Relaxed structures: P63/mmc InSe(0001) on Fm-3m PbS(100)

6 cells of InSe(0001) on 5 of PbS(100), with [11-20] along [011]; the film is strained by +4.4% and +0.5% in the plane and −1.6% along its normal. The learned potential PET-MAD placed the film on the substrate, for up to three pairs of terminations. DFT then relaxed up to 6 Å on each side of the interface, with the rest of the substrate held and the rest of the film rigid, and the same atoms of each slab alone.

The interface (36 In, 40 Pb, 40 S and 36 Se atoms), relaxed in r2SCAN+rVV10:
152
Lattice="4.2033 0 0 0 21.0166 0 0 0 60.48" pbc="T T F"
Pb 2.106 2.104 7.247
Pb 2.106 6.307 7.247
Pb 2.106 10.511 7.247
Pb 2.106 14.714 7.247
Pb 2.106 18.917 7.247
S 0.006 0.008 7.293
S 0.006 4.211 7.293
S 0.006 8.414 7.293
S 0.006 12.618 7.293
S 0.006 16.821 7.293
S 2.107 2.099 10.024
S 2.107 6.302 10.024
S 2.107 10.505 10.024
S 2.107 14.709 10.024
S 2.107 18.912 10.024
Pb 0.003 4.201 10.068
Pb 0.003 8.404 10.068
Pb 0.003 12.607 10.068
Pb 0.003 16.811 10.068
Pb 0.003 21.014 10.068
S 0 0 13.177
Pb 2.102 2.102 13.177
S 0 4.203 13.177
Pb 2.102 6.305 13.177
S 0 8.407 13.177
Pb 2.102 10.508 13.177
S 0 12.61 13.177
Pb 2.102 14.712 13.177
S 0 16.813 13.177
Pb 2.102 18.915 13.177
Pb 0 0 16.149
S 2.102 2.102 16.149
Pb 0 4.203 16.149
S 2.102 6.305 16.149
Pb 0 8.407 16.149
S 2.102 10.508 16.149
Pb 0 12.61 16.149
S 2.102 14.712 16.149
Pb 0 16.813 16.149
S 2.102 18.915 16.149
S 0 0 19.121
Pb 2.102 2.102 19.121
S 0 4.203 19.121
Pb 2.102 6.305 19.121
S 0 8.407 19.121
Pb 2.102 10.508 19.121
S 0 12.61 19.121
Pb 2.102 14.712 19.121
S 0 16.813 19.121
Pb 2.102 18.915 19.121
Pb 0 0 22.093
S 2.102 2.102 22.093
Pb 0 4.203 22.093
S 2.102 6.305 22.093
Pb 0 8.407 22.093
S 2.102 10.508 22.093
Pb 0 12.61 22.093
S 2.102 14.712 22.093
Pb 0 16.813 22.093
S 2.102 18.915 22.093
S 4.202 4.206 25.148
Pb 2.096 2.096 25.17
Pb 2.096 6.304 25.172
Pb 2.096 10.502 25.198
S 4.202 12.602 25.216
Pb 2.096 14.711 25.15
S 4.202 16.826 25.232
Pb 2.095 18.921 25.202
S 4.202 0.005 25.277
S 4.202 8.405 25.268
S 2.11 14.715 27.894
S 2.11 2.124 27.95
Pb 4.186 4.196 27.956
S 2.109 6.296 27.962
Pb 4.179 8.388 28.046
S 2.108 10.517 27.986
Pb 4.183 12.599 28.005
Pb 4.182 16.8 28.014
S 2.107 18.921 27.987
Pb 4.179 21.011 28.057
Se 2.068 0.799 31.332
Se 2.069 7.866 31.337
Se 4.171 11.357 31.342
Se 4.171 18.326 31.338
Se 4.17 4.328 31.364
Se 2.066 14.852 31.377
In 2.068 5.499 32.547
In 4.17 1.935 32.555
In 4.17 8.995 32.568
In 2.069 12.482 32.568
In 4.169 15.977 32.594
In 2.069 19.454 32.552
In 2.068 19.471 35.349
In 4.17 1.96 35.356
In 2.068 5.469 35.35
In 4.17 8.974 35.361
In 2.068 12.472 35.357
In 4.17 15.978 35.371
Se 2.068 0.829 36.562
Se 4.17 4.332 36.562
Se 2.068 7.835 36.562
Se 4.17 11.337 36.562
Se 2.068 14.84 36.562
Se 4.17 18.343 36.562
Se 4.165 1.95 39.656
Se 2.064 5.453 39.656
Se 4.165 8.956 39.656
Se 2.064 12.459 39.656
Se 4.165 15.961 39.656
Se 2.064 19.464 39.656
In 2.064 0.813 40.87
In 4.166 4.316 40.87
In 2.064 7.819 40.87
In 4.166 11.321 40.87
In 2.064 14.824 40.87
In 4.166 18.327 40.87
In 2.066 0.816 43.668
In 4.168 4.319 43.668
In 2.066 7.822 43.668
In 4.168 11.324 43.668
In 2.066 14.827 43.668
In 4.168 18.33 43.668
Se 4.169 1.951 44.882
Se 2.068 5.453 44.882
Se 4.169 8.956 44.882
Se 2.068 12.459 44.882
Se 4.169 15.962 44.882
Se 2.068 19.464 44.882
Se 2.064 0.828 47.987
Se 4.166 4.33 47.987
Se 2.064 7.833 47.987
Se 4.166 11.336 47.987
Se 2.064 14.839 47.987
Se 4.166 18.341 47.987
In 4.166 1.965 49.198
In 2.064 5.468 49.198
In 4.166 8.97 49.198
In 2.064 12.473 49.198
In 4.166 15.976 49.198
In 2.064 19.479 49.198
In 4.176 1.962 51.997
In 2.075 5.465 51.997
In 4.176 8.968 51.997
In 2.075 12.47 51.997
In 4.176 15.973 51.997
In 2.075 19.476 51.997
Se 2.074 0.825 53.21
Se 4.176 4.328 53.21
Se 2.074 7.83 53.21
Se 4.176 11.333 53.21
Se 2.074 14.836 53.21
Se 4.176 18.339 53.21

The strained slab of P63/mmc InSe(0001) alone (36 In and 36 Se atoms), relaxed in r2SCAN+rVV10:
72
Lattice="4.2033 0 0 0 21.0166 0 0 0 35.84" pbc="T T F"
Se 2.074 0.836 6.986
Se 4.175 4.34 6.988
Se 2.073 7.842 6.986
Se 4.175 11.345 6.986
Se 2.073 14.846 6.985
Se 4.175 18.35 6.985
In 4.175 1.972 8.2
In 2.074 5.477 8.202
In 4.175 8.978 8.201
In 2.074 12.481 8.2
In 4.175 15.983 8.199
In 2.074 19.486 8.201
In 4.165 1.973 10.998
In 2.063 5.477 10.999
In 4.165 8.979 10.999
In 2.063 12.482 10.999
In 4.165 15.984 10.999
In 2.063 19.487 10.999
Se 2.063 0.838 12.208
Se 4.165 4.341 12.208
Se 2.063 7.844 12.208
Se 4.165 11.347 12.208
Se 2.063 14.849 12.208
Se 4.165 18.352 12.208
Se 4.161 1.959 15.302
Se 2.059 5.462 15.302
Se 4.161 8.965 15.302
Se 2.059 12.468 15.302
Se 4.161 15.971 15.302
Se 2.059 19.473 15.302
In 2.059 0.822 16.516
In 4.161 4.325 16.516
In 2.059 7.828 16.516
In 4.161 11.331 16.516
In 2.059 14.833 16.516
In 4.161 18.336 16.516
In 2.062 0.825 19.314
In 4.163 4.328 19.314
In 2.062 7.831 19.314
In 4.163 11.333 19.314
In 2.062 14.836 19.314
In 4.163 18.339 19.314
Se 4.165 1.96 20.528
Se 2.063 5.463 20.528
Se 4.165 8.965 20.528
Se 2.063 12.468 20.528
Se 4.165 15.971 20.528
Se 2.063 19.474 20.528
Se 2.059 0.837 23.632
Se 4.161 4.34 23.632
Se 2.059 7.842 23.632
Se 4.161 11.345 23.632
Se 2.059 14.848 23.632
Se 4.161 18.351 23.632
In 4.161 1.974 24.843
In 2.06 5.477 24.843
In 4.161 8.979 24.843
In 2.06 12.482 24.843
In 4.161 15.985 24.843
In 2.06 19.488 24.843
In 4.172 1.971 27.643
In 2.07 5.474 27.643
In 4.172 8.977 27.643
In 2.07 12.48 27.643
In 4.172 15.982 27.643
In 2.07 19.485 27.643
Se 2.07 0.834 28.855
Se 4.171 4.337 28.855
Se 2.07 7.84 28.855
Se 4.171 11.342 28.855
Se 2.07 14.845 28.855
Se 4.171 18.348 28.855
